Relaxed point defects in WOsB4 (Pmmn)

Each is one defect in a periodic cell, named by the atoms that it adds and removes. Nearby atoms may have rearranged, and its site needn't be the most stable one. Unless it was free, the lattice is the bulk crystal's, which may come from another functional.

One interstitial H atom (B32HOs8W8), relaxed in r2SCAN with the lattice free:
49
Lattice="0 0.0011 10.1674 5.8092 0.0017 15.2512 0 7.5212 -5.0829" pbc="T T T"
B 0.711 4.076 0.388
B 0.712 7.168 0.389
B 0.714 0.337 2.07
B 0.73 3.379 2.067
Os 0.729 5.619 2.11
B 2.177 4.093 2.956
B 2.176 7.146 2.955
B 2.173 3.397 4.637
W 2.178 5.621 4.601
W 0.719 1.86 5.504
B 0.727 4.076 5.472
B 0.726 7.168 5.472
B 3.623 7.169 5.462
B 0.723 0.338 7.154
B 0.707 3.379 7.151
Os 0.709 5.62 7.193
Os 3.623 5.623 7.156
Os 2.171 1.861 7.993
B 2.131 4.081 8.028
B 2.152 7.149 8.033
H 3.623 5.182 8.835
B 2.172 0.323 9.718
B 2.167 3.398 9.726
W 2.126 5.623 9.715
W 5.121 5.623 9.715
W 0.719 1.86 10.587
W 3.623 1.863 10.589
B 3.623 4.077 10.576
B 3.623 7.157 10.563
B 3.623 0.343 12.237
B 3.623 3.381 12.246
Os 3.623 5.619 12.281
Os 2.173 1.856 13.079
Os 5.074 1.856 13.079
B 5.07 4.094 13.123
B 5.071 7.147 13.122
B 2.172 0.323 14.808
B 5.075 0.323 14.808
B 5.074 3.398 14.805
W 5.068 5.622 14.769
B 3.623 4.075 15.628
W 3.623 1.858 15.673
B 3.623 0.334 17.324
B 3.623 3.375 17.315
Os 5.076 1.862 18.161
B 5.116 4.082 18.195
B 5.095 7.15 18.201
B 5.075 0.324 19.886
B 5.08 3.399 19.894
